Relaxed surfaces of BiSrKMoO6 (Pna21)

Miller indices refer to the conventional cell with roughly a = 12.9 Å, b = 9.6 Å, c = 5.8 Å. A slab's termination, or an adsorbate's site, needn't be the most stable one. Unless it was free, the lattice is the bulk crystal's, which may come from another functional.

A (100) slab (4 Bi, 4 K, 4 Mo, 24 O and 4 Sr atoms), relaxed in r2SCAN with the first 14 atoms held:
40
Lattice="5.8291 0 0 0 9.8248 0 0 0 28.7997" pbc="T T F"
Bi 1.458 0.032 12.109
Sr 4.309 2.905 12.37
K 4.344 7.009 12.754
O 2.967 4.747 13.522
Mo 1.212 4.968 13.481
O 0.389 3.494 14.003
O 3.631 1.408 14.295
O 0.716 6.321 14.505
O 3.304 8.406 14.796
Mo 4.127 0.056 15.319
O 0.052 9.659 15.278
K 1.429 2.097 16.045
Sr 1.394 7.817 16.43
Bi 4.373 4.945 16.691
O 3.742 3.432 8.082
O 3.338 6.323 8.319
Mo 4.179 4.893 8.925
O 0.12 5.094 8.934
K 1.432 2.741 9.313
Sr 1.574 6.74 10.041
Bi 4.365 9.791 10.175
O 3.526 4.728 10.591
O 0.102 8.499 11.005
O 2.866 1.33 11.105
O 5.744 1.335 11.175
O 2.94 8.489 11.167
O 0.623 5.299 11.854
O 3.538 0.386 16.946
O 0.025 3.576 17.633
O 2.829 6.248 17.625
O 5.781 6.243 17.695
O 3.016 3.587 17.794
O 0.612 9.641 18.209
Bi 1.451 4.878 18.625
Sr 4.488 1.827 18.759
K 4.347 7.653 19.487
O 3.035 0.181 19.865
Mo 1.264 9.805 19.875
O 0.424 1.41 20.48
O 0.828 8.345 20.717

A (110) slab (8 Bi, 8 K, 8 Mo, 48 O and 8 Sr atoms), relaxed in r2SCAN with the first 40 atoms held:
80
Lattice="5.8291 0 0 0 16.3188 0 0 0 31.0184" pbc="T T F"
Bi 1.458 7.368 12.143
Bi 1.458 15.566 12.195
O 3.631 4.794 12.36
O 2.91 0.812 12.638
O 2.863 9.008 12.637
O 5.777 0.776 12.691
O 5.824 8.946 12.656
O 3.304 12.547 12.654
K 1.429 2.982 12.865
Sr 1.394 10.889 13.167
O 0.052 12.917 13.944
Mo 4.127 4.791 14.057
Mo 4.127 13.017 14.146
O 0.052 4.957 14.209
Sr 4.309 0.769 14.645
O 3.631 14.65 14.609
O 3.56 3.283 14.792
K 4.344 8.568 14.805
O 3.304 6.096 14.919
O 3.56 11.896 15.394
O 0.646 10.338 15.625
O 0.389 16.138 16.099
O 0.646 2.632 16.226
K 1.429 13.666 16.213
Sr 1.394 5.146 16.373
O 0.716 7.584 16.409
O 2.967 0.958 16.81
Mo 1.212 9.216 16.872
Mo 1.212 1.124 16.962
O 2.967 9.317 17.074
Sr 4.309 11.345 17.851
K 4.344 2.933 18.154
O 2.863 5.139 18.327
O 5.824 5.103 18.381
O 0.389 9.686 18.364
O 5.777 13.226 18.382
O 2.91 13.287 18.362
O 0.716 1.121 18.658
Bi 4.373 6.668 18.824
Bi 4.373 14.866 18.875
O 0.194 4.639 8.116
O 0.798 1.695 8.297
O 0.598 10.205 8.298
K 1.298 7.691 8.38
O 0.924 13.156 8.498
Sr 1.284 15.574 8.653
Mo 0.999 3.332 8.986
O 2.708 3.711 9.19
Mo 1.273 11.533 9.216
O 2.998 11.295 9.353
Sr 4.342 5.355 10.082
K 4.371 13.283 10.334
O 2.821 15.616 10.431
O 2.896 7.352 10.469
O 0.198 3.404 10.57
O 5.765 7.271 10.559
O 5.769 15.539 10.551
O 0.572 11.516 10.861
Bi 4.361 0.819 11
Bi 4.369 8.96 11.018
Bi 1.447 5.096 20.018
Bi 1.455 13.274 20
O 3.487 10.718 20.157
O 3.112 2.511 20.449
O 2.854 6.695 20.467
O 5.81 14.881 20.549
O 2.851 14.963 20.46
O 5.736 6.617 20.587
K 1.457 8.951 20.684
Sr 1.428 0.56 20.936
O 0.084 10.938 21.665
O 5.623 2.204 21.828
Mo 4.188 10.701 21.802
Mo 3.913 2.583 22.033
Sr 4.198 6.659 22.365
O 3.838 9.078 22.52
K 4.213 14.543 22.638
O 3.713 4.22 22.721
O 3.513 12.029 22.721
O 3.109 1.276 22.903

A (310) slab (12 Bi, 12 K, 12 Mo, 72 O and 12 Sr atoms), relaxed in r2SCAN with the first 40 atoms held:
120
Lattice="5.8291 0 0 0 32.2259 0 0 0 26.855" pbc="T T F"
Sr 4.309 7.429 11.752
O 3.631 18.819 11.769
O 0.646 25.25 11.921
K 4.344 23.305 12.068
O 3.304 2.494 12.223
O 0.646 9.826 12.226
Bi 4.373 14.616 12.53
Bi 4.373 30.788 12.556
O 2.863 13.039 12.84
O 3.631 5.282 12.908
O 5.824 13.034 12.905
O 5.777 29.115 12.924
O 2.91 29.159 12.876
K 1.429 17.481 13.092
O 0.052 3.445 13.17
Mo 4.127 3.631 13.298
Mo 4.127 19.641 13.253
O 0.052 19.861 13.304
O 3.304 21.201 13.371
Sr 4.309 27.214 13.376
Sr 1.394 1.294 13.479
O 0.389 7.307 13.485
O 2.967 8.647 13.551
Mo 1.212 8.867 13.602
Mo 1.212 24.878 13.557
O 2.967 25.064 13.685
K 4.344 11.027 13.763
O 0.716 23.227 13.947
O 2.863 31.619 13.931
O 2.91 15.475 13.95
O 5.777 15.47 14.015
O 5.824 31.575 13.979
Bi 1.458 13.893 14.325
Bi 1.458 29.947 14.299
O 3.56 18.682 14.629
O 0.389 26.015 14.632
K 1.429 5.204 14.787
O 3.56 3.258 14.934
O 0.716 9.69 15.086
Sr 1.394 21.08 15.103
O 3.69 9.703 7.948
K 4.122 14.219 8.081
O 5.69 16.373 8.092
Sr 4.221 30.515 8.08
O 3.366 25.463 8.25
O 5.59 0.35 8.343
Bi 4.271 21.721 8.573
O 3.604 28.33 8.58
Bi 4.048 5.64 8.655
O 2.257 4.324 8.764
K 1.428 8.535 8.901
O 2.757 20.152 8.88
O 2.542 31.867 8.956
O 2.648 16.221 9.056
O 5.568 20.111 9.117
O 0.081 26.567 9.075
Mo 4.154 26.72 9.164
Mo 4.134 10.63 9.35
O 0.065 10.866 9.378
O 3.286 12.205 9.361
Mo 0.925 15.96 9.434
Sr 4.18 18.194 9.441
K 3.597 2.227 9.538
O 5.122 4.125 9.632
Mo 0.866 31.948 9.562
Sr 1.483 24.482 9.674
O 0.214 30.297 9.715
O 0.044 22.654 9.809
O 5.73 6.725 9.863
O 0.621 14.27 9.855
O 2.913 22.603 10.009
O 2.842 6.612 10.083
Bi 1.372 20.92 10.301
Bi 1.144 5.07 10.389
O 0.371 17.036 10.72
O 3.548 9.784 10.796
O 3.603 26.54 10.841
K 1.386 28.177 10.899
O 0.764 0.571 11.084
Sr 1.408 12.072 11.091
Sr 4.323 16.436 15.764
O 3.679 27.937 15.771
K 4.301 0.332 15.956
O 0.688 1.968 16.014
O 3.286 11.472 16.135
O 0.633 18.724 16.059
Bi 4.058 23.438 16.466
Bi 4.287 7.589 16.554
O 5.828 5.905 16.847
O 5.757 21.897 16.772
O 2.958 5.854 17.046
O 3.535 14.239 17
O 2.816 21.784 16.992
O 3.128 30.437 17.14
Sr 4.398 4.026 17.181
O 2.208 24.383 17.223
K 0.682 26.281 17.317
Mo 3.78 28.786 17.293
Sr 1.265 10.315 17.414
Mo 3.84 12.548 17.421
O 0.372 16.303 17.494
O 2.98 17.642 17.477
Mo 1.219 17.879 17.506
Mo 1.239 1.788 17.691
O 2.653 8.397 17.738
O 2.995 1.941 17.78
O 5.562 12.287 17.799
O 5.457 28.867 17.899
O 5.671 8.357 17.975
K 4.343 19.973 17.954
O 5.172 24.185 18.091
Bi 1.133 22.869 18.2
O 0.689 0.178 18.275
Bi 1.357 6.788 18.282
O 2.676 28.159 18.512
O 0.452 3.045 18.605
O 2.776 12.135 18.763
K 1.208 14.29 18.774
Sr 1.307 30.219 18.775
O 0.776 18.805 18.907

A (221) slab (16 Bi, 16 K, 16 Mo, 96 O and 16 Sr atoms), relaxed in r2SCAN with the first 67 atoms held:
160
Lattice="15.246 0 0 -6.3312 15.0406 0 0 0 28.9204" pbc="T T F"
O 1.399 1.431 12.301
O 10.869 4.772 12.326
O -1.789 8.954 12.357
O 5.366 1.417 12.507
O 2.151 8.905 12.504
O 11.83 2.124 12.575
Sr -3.875 10.183 12.714
Mo 2.558 13.584 12.718
Mo 5.795 6.021 12.792
O 7.459 12.617 12.766
Bi 3.363 2.232 12.938
O 7.046 4.777 12.9
Bi 0.156 9.777 12.895
O 9.115 0.275 13.012
K -0.678 2.95 12.984
K 9.173 6.739 13.001
O 4.137 12.833 12.974
Sr 5.977 14.638 13.115
Sr 7.492 2.32 13.308
Mo 7.952 11.053 13.427
Mo 11.19 3.49 13.501
O 6.435 7.508 13.511
K 4.242 10.196 13.461
K -1.152 13.985 13.477
O 4.311 5.505 13.604
Bi -2.031 7.139 13.599
Bi -5.238 14.684 13.557
Sr 2.098 6.775 13.709
O 1.359 12.899 13.824
O 14.394 0.522 13.999
O 11.251 8.092 13.974
O 3.088 0.419 14.116
O -0.028 7.92 14.089
O 9.532 11.208 14.206
O 1.017 4.52 14.349
O -2.392 11.497 14.288
O 9.705 3.046 14.355
O 12.44 4.021 14.632
O 6.753 10.44 14.574
O 3.721 8.055 15.33
O 6.411 2.895 15.58
O 9 7.077 15.611
O 5.856 14.595 15.556
O 7.372 0.247 15.829
O -2.306 7.028 15.758
O -5.422 14.581 15.761
Mo 1.338 4.145 16.047
Sr 6.914 8.307 15.968
O 3.002 10.74 16.02
Mo -1.9 11.708 15.973
Bi 10.945 7.901 16.149
Bi 14.152 0.356 16.192
K 10.11 1.074 16.239
O 2.588 2.901 16.154
O -0.32 10.957 16.229
K 4.716 4.863 16.256
O -1.673 13.44 16.266
Sr 1.52 12.761 16.369
Sr 3.035 0.444 16.562
K -0.215 8.319 16.715
Mo 3.495 9.177 16.681
K 9.636 12.109 16.732
Mo 6.732 1.614 16.755
Bi 5.55 12.808 16.811
O -0.147 3.629 16.859
Bi 8.757 5.263 16.853
Sr 12.886 4.899 16.963
K 8.184 11.624 8.056
O 9.318 8.968 8.339
O 7.091 14.303 8.254
O -1.892 11.87 8.81
O 6.098 10.462 8.877
O 12.245 1.873 9.017
O 11.077 6.618 8.951
O 5.892 3.311 9.132
O 0.037 6.574 9.101
O 9.448 3.498 9.177
O 2.671 10.78 9.159
O 1.092 3.868 9.372
O -3.402 14.391 9.366
Mo 9.99 7.898 9.548
Mo 13.011 0.359 9.554
K 3.755 4.743 9.627
Sr 0.585 11.992 9.595
K -1.739 8.566 9.686
Sr 11.592 4.252 9.753
Bi 4.605 11.486 9.787
Sr 1.523 1.412 9.915
Bi 7.692 4.15 9.946
K 9.641 1.019 10.024
Mo -2.593 12.954 10.026
Mo 0.284 5.233 10.188
Bi 5.562 1.524 10.3
O 8.603 7.194 10.433
Sr 6.609 8.7 10.442
Bi 2.402 8.95 10.367
O 14.481 0.743 10.467
O 5.51 14.596 10.638
O 3.609 2.359 10.738
O 10.951 8.865 10.667
O 0.457 9.902 10.699
O -1.298 4.701 10.821
O -1.116 13.419 10.905
O 7.548 2.306 10.982
O 4.396 9.756 10.997
O 2.053 13.361 11.032
O 5.446 6.416 11.099
O -3.677 12.105 11.12
O 1.38 5.789 11.48
O 8.112 9.899 12.093
O 1.967 5.651 16.735
O -3.089 11.052 17.114
O 6.789 6.213 17.249
O 3.598 13.668 17.294
O 10.727 6.035 17.372
O 7.527 13.589 17.392
O 5.07 9.343 17.477
O 8.48 9.614 17.512
O 5.262 1.167 17.624
O 11.593 2.641 17.626
O 2.312 8.554 17.84
O 7.979 2.122 17.921
O 1.857 1.01 18.725
O 4.394 5.406 18.706
O -0.568 6.269 18.651
O 1.231 12.931 18.703
O 8.446 5.225 19.098
O -1.487 8.961 19.074
O 5.34 12.749 19.089
Sr 2.101 6.356 19.15
O -3.537 13.366 19.229
Mo 11.995 2.521 19.342
Mo 8.704 9.794 19.264
Bi 6.414 6.081 19.369
Bi 3.321 13.475 19.443
O 13.07 1.133 19.639
Bi 4.092 3.513 19.631
O 12.89 3.998 19.62
Sr -2.851 10.919 19.617
Bi 0.931 11.006 19.572
O 10.379 9.354 19.692
O 8.43 11.49 19.689
K 0.194 2.962 19.805
Sr 7.452 13.772 19.768
K -0.829 14.196 19.79
Mo -0.946 7.483 19.919
K 10.663 6.574 20.013
K 5.165 10.268 20.042
Mo -4.171 14.853 20.008
Sr 8.221 3.118 20.086
O 7.54 8.781 20.098
O 10.524 2.458 20.345
O 2.896 11.583 20.323
O 6.068 4.119 20.388
O 2.391 4.304 20.375
O -0.749 11.704 20.475
O 0.629 7.771 20.666
O -5.695 14.56 20.855
O 3.419 0.448 21.031
O -2.178 6.958 21.026
